Relaxed surfaces of Ta3Sb (Pm-3n)

Miller indices refer to the conventional cell with roughly a = 5.2 Å. A slab's termination, or an adsorbate's site, needn't be the most stable one. Unless it was free, the lattice is the bulk crystal's, which may come from another functional.

A (110) slab (6 Sb and 18 Ta atoms), relaxed in PBEsol with the first 8 atoms held:
24
Lattice="5.2393 0 0 0 7.4095 0 0 0 25.0881" pbc="T T F"
Sb 2.62 0 11.155
Sb 0 3.705 11.155
Ta 2.62 4.631 12.081
Ta 0 6.483 12.081
Ta 1.31 1.852 13.007
Ta 3.93 1.852 13.007
Ta 0 4.631 13.933
Ta 2.62 6.483 13.933
Sb 0 0.064 7.49
Sb 2.62 3.641 7.49
Ta 2.62 0.737 8.385
Ta 0 2.968 8.385
Ta 1.31 5.557 9.375
Ta 3.93 5.557 9.375
Ta 0 1.006 10.228
Ta 2.62 2.698 10.228
Sb 0 0.031 14.783
Sb 2.62 3.674 14.783
Ta 2.62 0.958 16.019
Ta 0 2.747 16.019
Ta 1.31 5.557 16.559
Ta 3.93 5.557 16.559
Ta 0 0.604 17.488
Ta 2.62 3.1 17.488

A (110) slab (6 Sb and 18 Ta atoms), relaxed in PBEsol:
24
Lattice="5.2393 0 0 0 7.4095 0 0 0 26.0143" pbc="T T F"
Sb 2.62 7.377 7.471
Ta 0 6.804 8.448
Ta 2.62 4.481 8.496
Ta 1.312 1.854 9.422
Ta 3.927 1.854 9.422
Ta 0 4.656 10.039
Ta 2.62 6.398 10.203
Sb 2.62 3.699 11.228
Sb 0 7.371 11.213
Ta 0 2.763 12.036
Ta 2.62 0.918 12.063
Ta 1.31 5.544 13.007
Ta 3.93 5.544 13.007
Ta 0 0.918 13.951
Ta 2.62 2.763 13.978
Sb 0 3.699 14.786
Sb 2.62 7.371 14.802
Ta 0 6.398 15.811
Ta 2.62 4.656 15.976
Ta 1.307 1.854 16.593
Ta 3.932 1.854 16.593
Ta 0 4.481 17.519
Ta 2.62 6.804 17.566
Sb 0 7.377 18.543

A (211) slab (10 Sb and 30 Ta atoms), relaxed in PBEsol:
40
Lattice="7.4095 0 0 0 9.0748 0 0 0 24.5253" pbc="T T F"
Ta 1.078 2.46 7.711
Ta 6.331 6.997 7.711
Sb 3.804 1.467 7.903
Sb 3.606 6.004 7.903
Ta 5.873 3.551 7.985
Ta 1.537 8.089 7.985
Ta 6.662 0.773 8.619
Ta 0.747 5.311 8.619
Ta 2.73 3.791 9.592
Ta 4.679 8.328 9.592
Ta 1.861 0.721 10.041
Ta 5.549 5.258 10.041
Sb 0.014 3.007 10.268
Sb 7.396 7.545 10.268
Ta 4.638 2.296 10.648
Ta 2.772 6.834 10.648
Ta 6.461 0.736 11.703
Ta 0.949 5.273 11.703
Sb 3.705 0 12.263
Ta 1.929 2.269 12.263
Sb 3.705 4.537 12.263
Ta 5.48 6.806 12.263
Ta 6.461 3.802 12.822
Ta 0.949 8.339 12.822
Ta 4.638 2.241 13.877
Ta 2.772 6.778 13.877
Sb 0.014 1.53 14.257
Sb 7.396 6.067 14.257
Ta 1.861 3.817 14.484
Ta 5.549 8.354 14.484
Ta 2.73 0.747 14.933
Ta 4.679 5.284 14.933
Ta 6.662 3.764 15.907
Ta 0.747 8.302 15.907
Ta 5.873 0.986 16.54
Ta 1.537 5.524 16.54
Sb 3.804 3.07 16.622
Sb 3.606 7.608 16.622
Ta 1.078 2.078 16.814
Ta 6.331 6.615 16.814

A (100) slab (12 Sb and 36 Ta atoms), relaxed in PBEsol:
48
Lattice="7.4095 0 0 0 7.4095 0 0 0 30.618" pbc="T T F"
Ta 1.852 1.852 7.644
Sb 3.79 3.79 8.54
Sb 7.324 7.324 8.54
Ta 4.542 0.982 8.93
Ta 6.572 2.722 8.93
Ta 0.982 4.542 8.93
Ta 2.722 6.572 8.93
Ta 5.557 5.557 9.916
Ta 1.852 1.852 10.114
Ta 6.483 0.922 11.338
Ta 4.631 2.783 11.338
Ta 2.783 4.631 11.338
Ta 0.922 6.483 11.338
Sb 7.393 3.721 11.462
Sb 3.721 7.393 11.462
Ta 5.557 5.557 12.639
Ta 1.852 1.852 12.713
Ta 4.632 0.927 14.029
Ta 6.483 2.777 14.029
Sb 3.708 3.708 13.971
Ta 0.927 4.632 14.029
Ta 2.777 6.483 14.029
Sb 7.406 7.406 13.971
Ta 1.852 1.852 15.339
Ta 5.557 5.557 15.279
Sb 3.701 0.003 16.647
Ta 6.482 0.927 16.589
Ta 4.632 2.778 16.589
Sb 0.003 3.701 16.647
Ta 2.778 4.632 16.589
Ta 0.927 6.482 16.589
Ta 5.557 5.557 17.906
Ta 1.852 1.852 17.979
Sb 0.016 0.016 19.156
Sb 3.689 3.689 19.156
Ta 4.627 0.926 19.28
Ta 6.488 2.778 19.28
Ta 0.926 4.627 19.28
Ta 2.778 6.488 19.28
Ta 5.557 5.557 20.504
Ta 1.852 1.852 20.702
Ta 6.427 0.837 21.688
Ta 4.687 2.868 21.688
Ta 2.868 4.687 21.688
Ta 0.837 6.427 21.688
Sb 3.619 0.085 22.078
Sb 0.085 3.619 22.078
Ta 5.557 5.557 22.974

A (111) slab (16 Sb and 48 Ta atoms), relaxed in PBEsol:
64
Lattice="7.4095 0 0 0 12.8337 0 0 0 26.9997" pbc="T T F"
Sb 7.409 0.008 7.513
Ta 2.086 2.355 8.337
Ta 4.706 3.402 8.342
Ta 0.557 7.042 8.347
Ta 0.996 9.824 8.35
Ta 4.338 0.648 8.354
Ta 5.817 8.809 8.361
Sb 7.406 4.274 8.888
Sb 3.697 10.698 8.916
Ta 1.864 0.14 9.732
Ta 2.918 4.779 9.703
Ta 5.511 6.558 9.718
Ta 2.666 7.913 9.707
Ta 6.602 11.153 9.745
Ta 6.363 1.542 9.752
Sb 3.7 2.159 10.671
Sb 0 8.538 10.679
Ta 0.932 2.666 11.177
Ta 5.549 4.298 11.186
Ta 0.931 5.876 11.164
Ta 4.616 9.07 11.183
Ta 1.837 10.696 11.178
Ta 4.651 12.315 11.192
Sb 0.003 0.004 12.001
Sb 3.701 6.412 12.016
Ta 2.764 0.487 12.759
Ta 5.595 2.156 12.761
Ta 2.747 3.776 12.774
Ta 6.479 6.903 12.771
Ta 1.904 8.568 12.765
Ta 6.441 10.19 12.756
Sb 0 4.275 13.496
Sb 3.705 10.698 13.504
Ta 0.941 1.652 14.24
Ta 4.673 4.783 14.244
Ta 1.801 6.405 14.235
Ta 4.636 8.069 14.229
Ta 0.958 11.197 14.226
Ta 5.519 12.816 14.239
Sb 3.702 2.135 14.999
Sb 0.004 8.561 14.984
Ta 6.463 2.658 15.807
Ta 1.868 4.277 15.822
Ta 6.498 5.903 15.817
Ta 2.773 9.097 15.835
Ta 5.566 10.675 15.814
Ta 2.773 12.306 15.823
Sb 3.705 6.434 16.321
Sb 0.005 12.814 16.329
Ta 4.751 0.597 17.248
Ta 1.841 1.999 17.268
Ta 4.512 3.82 17.255
Ta 1.039 7.059 17.293
Ta 5.603 8.415 17.282
Ta 0.787 10.194 17.297
Sb 0.007 4.275 18.083
Sb 3.709 10.699 18.112
Ta 6.777 1.491 18.646
Ta 2.709 5.149 18.65
Ta 5.297 6.163 18.638
Ta 3.148 7.931 18.653
Ta 6.408 11.571 18.658
Ta 1.618 12.618 18.663
Sb 3.706 2.131 19.487

A (310) slab (28 Sb and 84 Ta atoms), relaxed in PBEsol:
112
Lattice="10.4787 0 0 0 16.5682 0 0 0 26.4978" pbc="T T F"
Sb 2.611 8.406 7.471
Sb 0.049 16.469 7.454
Ta 7.851 8.41 7.803
Ta 2.643 11.282 8.027
Ta 5.311 7.298 8.135
Ta 10.399 7.306 8.145
Ta 3.873 13.94 8.515
Ta 1.37 14.045 8.507
Ta 6.547 14.064 8.55
Ta 9.143 14.122 8.548
Ta 2.718 0.106 8.675
Ta 7.833 0.106 8.661
Sb 2.61 3.269 8.846
Sb 7.862 3.292 8.83
Ta 0.002 4.723 8.843
Ta 5.226 4.713 8.814
Sb 5.296 11.488 9.088
Sb 10.44 11.534 9.101
Ta 2.603 6.173 9.292
Ta 7.85 6.213 9.361
Ta 5.247 2.098 9.535
Ta 10.468 2.083 9.509
Ta 1.304 9.119 10.015
Ta 3.913 9.124 10.012
Ta 6.554 9.08 10.095
Ta 9.151 9.095 10.094
Ta 5.243 16.14 10.211
Ta 7.851 11.997 10.26
Ta 2.621 12 10.441
Ta 10.467 16.146 10.353
Sb 5.239 6.619 10.855
Sb 10.454 6.634 10.868
Sb 2.621 14.896 10.896
Sb 7.853 14.894 10.906
Ta 7.875 1.237 11.025
Ta 2.581 1.226 11.061
Ta 5.252 13.643 11.196
Ta 10.465 13.66 11.219
Ta 1.308 4.121 11.464
Ta 3.92 4.103 11.459
Ta 6.543 4.097 11.478
Ta 9.16 4.105 11.486
Ta 2.611 7.077 11.921
Ta 7.846 7.091 12.012
Ta 0.01 11.213 12.115
Ta 5.211 11.195 12.094
Sb 5.229 1.604 12.346
Sb 0.001 1.657 12.387
Sb 2.608 9.946 12.526
Sb 7.852 9.989 12.551
Ta 5.237 8.704 12.828
Ta 10.462 8.713 12.834
Ta 7.875 12.824 12.888
Ta 2.606 12.821 12.956
Ta 1.301 15.76 13.245
Ta 9.17 15.752 13.241
Ta 3.931 15.728 13.257
Ta 6.54 15.719 13.253
Ta 7.845 2.09 13.541
Ta 2.636 2.088 13.609
Ta 5.223 6.199 13.663
Ta 10.476 6.207 13.67
Sb 2.613 4.922 13.947
Sb 7.847 4.965 13.972
Sb 5.241 13.255 14.111
Sb 10.468 13.308 14.152
Ta 5.249 3.698 14.383
Ta 10.45 3.716 14.404
Ta 2.607 7.82 14.486
Ta 7.851 7.835 14.577
Ta 1.304 10.814 15.019
Ta 3.921 10.806 15.012
Ta 6.547 10.791 15.033
Ta 9.159 10.808 15.039
Ta 0.013 1.268 15.302
Ta 5.226 1.251 15.278
Ta 7.82 13.686 15.437
Ta 2.635 13.675 15.473
Sb 2.613 0.017 15.592
Sb 7.861 0.016 15.602
Sb 0 8.292 15.643
Sb 5.215 8.278 15.63
Ta 7.86 2.911 16.057
Ta 5.227 15.333 16.144
Ta 2.611 2.915 16.238
Ta 0.004 15.34 16.287
Ta 1.315 5.831 16.403
Ta 3.911 5.816 16.404
Ta 6.544 5.792 16.483
Ta 9.152 5.787 16.486
Ta 0.008 12.813 16.963
Ta 5.228 12.828 16.989
Ta 2.611 8.698 17.137
Ta 7.842 8.738 17.205
Sb 0.057 3.423 17.41
Sb 5.201 3.377 17.397
Ta 5.241 10.188 17.654
Ta 10.465 10.199 17.684
Sb 2.623 11.62 17.668
Sb 7.85 11.642 17.652
Ta 2.594 14.805 17.837
Ta 7.957 14.805 17.822
Ta 1.307 0.847 17.948
Ta 3.903 0.789 17.95
Ta 6.61 0.867 17.991
Ta 9.112 0.971 17.983
Ta 0.071 7.614 18.362
Ta 5.16 7.605 18.353
Ta 7.882 3.629 18.471
Ta 2.612 6.502 18.694
Sb 7.851 6.505 19.027
Sb 5.288 15.011 19.044

A (221) slab (24 Sb and 72 Ta atoms), relaxed in PBEsol:
96
Lattice="11.7155 0 0 -4.6862 14.0586 0 0 0 25.3787" pbc="T T F"
Sb 1.208 0.35 7.489
Ta 8.175 6.071 7.706
Ta 5.74 13.038 7.655
Ta 8.122 0.469 8.131
Ta 5.79 7.513 8.148
Sb 2.414 4.691 8.268
Sb 0.026 11.693 8.301
Ta 5.728 4.757 8.382
Ta -2.864 11.501 8.429
Ta 3.348 11.729 8.404
Ta -0.451 4.441 8.461
Ta 10.435 1.543 8.892
Ta 8.049 8.608 8.932
Sb 5.825 1.935 9.113
Ta 8.35 3.866 9.143
Ta 3.428 0.346 9.223
Ta 0.94 7.294 9.192
Sb 3.42 8.898 9.152
Ta 5.989 10.877 9.174
Ta 1.12 2.338 9.687
Ta -1.237 9.348 9.701
Ta -1.693 6.24 9.943
Ta 1.838 13.182 10.028
Ta 4.203 6.139 10.053
Ta -4.06 13.209 10.067
Sb 7.117 6.258 10.309
Sb 4.759 13.282 10.293
Ta 3.494 3.079 10.539
Ta 1.115 10.109 10.547
Ta 8.194 1.753 10.879
Ta 1.183 5.333 10.882
Ta 5.837 8.767 10.892
Ta -1.219 12.361 10.876
Sb -1.167 3.535 11.037
Sb 8.198 10.532 11.045
Ta 5.873 3.89 11.305
Ta 3.505 10.916 11.307
Ta 5.266 0.766 11.792
Ta 11.197 0.823 11.812
Ta 2.934 7.765 11.828
Ta 8.871 7.844 11.814
Sb 2.365 0.787 11.858
Sb 0.032 7.799 11.857
Ta 8.217 4.624 12.299
Ta 5.861 11.652 12.282
Ta 1.23 3.314 12.647
Ta -1.108 10.345 12.632
Sb 3.53 5.058 12.701
Ta 5.794 6.837 12.747
Sb 1.156 12.125 12.678
Ta 3.456 13.869 12.732
Ta -1.175 5.53 13.096
Ta -3.531 12.559 13.08
Sb 7.008 2.337 13.52
Sb 4.654 9.383 13.521
Ta 9.891 2.301 13.567
Ta 4.106 2.358 13.587
Ta 7.531 9.338 13.565
Ta 1.752 9.418 13.551
Ta 1.181 6.267 14.072
Ta -1.187 13.292 14.074
Sb 8.204 6.651 14.334
Sb 5.854 13.648 14.342
Ta 1.179 1.371 14.5
Ta 5.906 4.822 14.503
Ta -1.151 8.416 14.487
Ta 3.503 11.849 14.496
Ta 5.878 0.046 14.84
Ta 3.571 7.074 14.831
Sb -0.073 3.901 15.086
Sb -2.431 10.925 15.07
Ta 8.746 3.973 15.311
Ta 0.483 11.044 15.326
Ta 2.848 4.001 15.351
Ta 6.379 10.942 15.436
Ta 8.253 0.786 15.691
Ta 5.923 7.834 15.677
Ta 5.945 2.779 16.156
Ta -1.303 6.306 16.205
Sb 1.267 8.285 16.226
Ta 3.747 9.888 16.186
Ta -3.664 13.317 16.236
Sb 3.548 1.189 16.265
Ta 8.352 8.575 16.447
Ta 10.653 1.581 16.487
Ta 7.55 5.682 16.95
Ta 5.137 12.742 16.918
Ta 1.338 5.453 16.975
Ta -1.042 12.426 16.997
Sb 4.66 5.49 17.077
Sb 2.272 12.492 17.111
Ta 1.251 2.655 17.247
Ta -1.104 9.67 17.23
Ta -1.054 4.145 17.724
Ta -3.488 11.111 17.672
Sb 8.164 2.774 17.889

A (210) slab (10 Sb and 30 Ta atoms), relaxed in PBEsol with the first 16 atoms held:
40
Lattice="5.2393 0 0 0 11.7155 0 0 0 26.0297" pbc="T T F"
Sb 0 2.343 10.965
Ta 0 7.029 11.55
Ta 1.31 0 12.136
Ta 3.93 0 12.136
Ta 2.62 2.929 12.136
Sb 2.62 5.858 12.136
Ta 2.62 8.787 12.136
Ta 0 4.686 12.722
Sb 0 9.372 13.308
Ta 0 2.343 13.894
Sb 2.62 1.172 14.479
Ta 2.62 4.1 14.479
Ta 1.31 7.029 14.479
Ta 3.93 7.029 14.479
Ta 2.62 9.958 14.479
Ta 0 0 15.065
Sb 2.62 3.552 7.344
Ta 2.62 0.318 7.506
Ta 2.62 6.558 7.489
Ta 1.37 9.347 7.637
Ta 3.87 9.347 7.637
Ta 0 2.607 8.162
Sb 0 6.949 8.569
Ta 0 0.08 9.033
Ta 2.62 1.742 9.691
Ta 1.302 4.686 9.804
Ta 3.937 4.686 9.804
Ta 2.62 7.611 9.791
Sb 2.62 10.57 9.893
Ta 0 9.369 10.327
Sb 0 4.673 15.508
Ta 0 9.35 16.194
Ta 1.293 2.403 16.688
Ta 3.946 2.403 16.688
Ta 2.62 11.326 16.828
Ta 2.62 5.245 16.963
Sb 2.62 8.236 16.958
Ta 0 6.811 17.226
Sb 0 0.036 17.969
Ta 0 4.426 18.252

A (321) slab (16 Sb and 48 Ta atoms), relaxed in PBEsol with the first 24 atoms held:
64
Lattice="9.0748 0 0 3.0249 11.3183 0 0 0 26.1022" pbc="T T F"
Ta 5.294 5.861 11.301
Ta 3.781 8.691 11.301
Ta 8.319 2.021 11.651
Ta 9.831 7.68 11.651
Sb 6.05 10.51 11.651
Sb 10.587 10.51 11.651
Ta 5.294 1.011 12.001
Ta 3.781 3.84 12.001
Ta 2.269 1.819 12.701
Ta 9.831 4.649 12.701
Ta 6.806 3.638 13.051
Sb 3.025 6.468 13.051
Sb 7.562 6.468 13.051
Ta 8.319 9.297 13.051
Ta 5.294 8.287 13.401
Ta 3.781 11.116 13.401
Ta 6.806 0.606 14.101
Ta 11.343 9.095 14.101
Sb 4.537 2.425 14.451
Sb 9.075 2.425 14.451
Ta 5.294 5.255 14.451
Ta 6.806 10.914 14.451
Ta 2.269 4.244 14.801
Ta 9.831 7.074 14.801
Sb 3.066 11.31 7.508
Sb 7.435 11.298 7.483
Ta 5.49 2.614 7.696
Ta 2.025 2.054 7.881
Ta 10.029 4.731 8.069
Ta 6.554 5.167 8.452
Ta 8.329 2.764 8.63
Sb 4.505 7.233 8.778
Sb 9.008 7.353 8.776
Ta 3.793 4.257 8.908
Ta 5.385 9.965 8.932
Ta 6.827 0.648 9.248
Ta 11.221 9.2 9.218
Ta 3.724 1.464 9.873
Ta 8.328 9.93 9.981
Ta 2.265 6.031 10.228
Ta 0.834 0.393 10.252
Sb 1.493 3.235 10.381
Sb 6.046 3.21 10.382
Ta 8.287 5.07 10.512
Ta 6.786 7.904 10.615
Ta 8.327 5.013 15.511
Ta 6.844 7.859 15.592
Sb 4.54 9.718 15.703
Sb 9.092 9.732 15.699
Ta 3.762 6.916 15.854
Ta 2.219 1.246 16.01
Ta 6.777 2.959 16.12
Ta 8.311 0.235 16.387
Ta 5.181 0.946 16.787
Ta 3.832 3.684 16.858
Ta 9.705 3.023 17.1
Ta 11.347 8.731 17.21
Sb 6.072 5.56 17.316
Sb 1.557 5.74 17.368
Ta 6.826 10.093 17.45
Ta 8.596 7.835 17.676
Ta 5.076 8.21 18.017
Ta 4.162 10.899 18.164
Ta 9.597 10.376 18.37

A (321) slab (32 Sb and 96 Ta atoms), relaxed in PBEsol:
128
Lattice="9.0748 0 0 -3.0249 22.6365 0 0 0 26.8023" pbc="T T F"
Ta 4.883 20.583 7.637
Ta 7.052 0.611 7.793
Ta 3.669 1.339 8.318
Sb 1.413 3.159 8.348
Ta 2.297 21.423 8.341
Sb 6.019 3.312 8.4
Sb 4.444 14.486 8.424
Ta 0.667 0.024 8.552
Sb 0.002 14.612 8.578
Ta 2.498 5.873 8.689
Ta 5.412 17.161 8.729
Ta 8.115 5.298 8.895
Ta 3.842 11.599 8.859
Ta 2.079 16.566 8.91
Ta 0.804 19.181 9.013
Ta 7.04 7.905 9.066
Ta 3.569 8.559 9.508
Ta -2.432 19.867 9.492
Ta 5.35 5.996 9.647
Sb 1.397 10.484 9.73
Ta -0.773 17.257 9.717
Ta 3.747 18.949 9.781
Ta 8.382 1.905 9.893
Ta 0.803 7.475 9.918
Sb 6.16 10.519 9.853
Sb -0.046 21.739 9.946
Ta 2.279 13.299 9.997
Ta 5.321 0.992 10.215
Ta 3.791 3.89 10.2
Sb 4.519 21.754 10.153
Ta -0.881 12.497 10.28
Ta 6.796 15.223 10.348
Ta 0.77 4.666 10.838
Ta 2.323 1.776 10.864
Ta 3.716 15.972 10.901
Ta 5.308 13.147 10.987
Ta -0.713 9.259 11.248
Ta 6.876 3.644 11.257
Ta 2.232 20.555 11.336
Sb 3.052 6.457 11.392
Sb 7.588 6.455 11.418
Ta 0.785 14.937 11.382
Sb 1.496 17.773 11.398
Sb 5.953 17.806 11.418
Ta 5.316 8.285 11.547
Ta 3.751 11.125 11.576
Ta -0.816 19.565 11.675
Ta -2.253 22.413 11.661
Ta 2.28 9.099 12.287
Ta 0.759 11.975 12.29
Ta 6.765 0.675 12.409
Ta 5.312 20.396 12.468
Ta 5.305 5.246 12.635
Sb 0.035 2.407 12.654
Sb 4.499 2.449 12.656
Ta 6.812 10.921 12.686
Ta -0.813 16.58 12.691
Ta 0.768 22.243 12.712
Sb 3.045 13.727 12.764
Sb -1.51 13.75 12.783
Ta 2.269 4.215 13.019
Ta 0.772 7.091 13.015
Ta 5.295 15.528 13.05
Ta 3.707 18.425 13.078
Ta 8.392 5.02 13.724
Ta 6.805 7.917 13.752
Ta 2.253 16.353 13.787
Ta 0.756 19.23 13.783
Sb -0.02 9.718 14.038
Sb 4.535 9.695 14.02
Ta 2.257 1.202 14.09
Ta 3.837 6.865 14.111
Ta 5.287 12.524 14.117
Sb -1.474 20.996 14.147
Sb 2.99 21.038 14.149
Ta -2.28 18.199 14.168
Ta 6.788 3.049 14.334
Ta 8.359 0.133 14.393
Ta 2.266 11.47 14.512
Ta 0.745 14.345 14.515
Ta 5.278 1.032 15.141
Ta 3.841 3.88 15.127
Ta -0.727 12.32 15.226
Ta 6.783 15.16 15.256
Sb 6.147 5.639 15.385
Sb 1.529 5.672 15.404
Ta 2.24 8.508 15.42
Sb -0.027 16.988 15.41
Sb 4.511 16.99 15.384
Ta 0.792 2.89 15.466
Ta 5.224 19.801 15.546
Ta 3.738 14.186 15.554
Ta 6.791 10.298 15.815
Ta -0.691 7.473 15.901
Ta 0.702 21.669 15.938
Ta 2.255 18.779 15.965
Ta 5.303 8.221 16.454
Ta 3.906 10.947 16.522
Sb 7.581 1.691 16.649
Ta -0.766 19.555 16.603
Ta -2.297 22.452 16.587
Ta 0.746 10.146 16.806
Sb 3.071 1.706 16.857
Sb 5.94 12.926 16.95
Ta 2.222 15.97 16.884
Ta 3.718 21.54 16.91
Ta 8.353 4.496 17.021
Ta 3.798 6.188 17.086
Sb 1.628 12.961 17.072
Ta -2.325 17.449 17.156
Ta 5.457 3.578 17.311
Ta -0.544 14.886 17.294
Ta 5.06 15.54 17.736
Ta 2.221 4.264 17.789
Ta 0.946 6.879 17.892
Ta -0.817 11.846 17.944
Ta 3.985 18.147 17.908
Ta 6.688 6.284 18.073
Ta 0.527 17.572 18.113
Sb 3.023 8.833 18.224
Ta 5.383 0.785 18.25
Sb 7.656 8.959 18.379
Sb 6.08 20.133 18.402
Ta 0.728 2.022 18.461
Sb 1.612 20.286 18.454
Ta -0.644 22.106 18.485
Ta 8.073 0.197 19.01
Ta 7.217 2.862 19.165
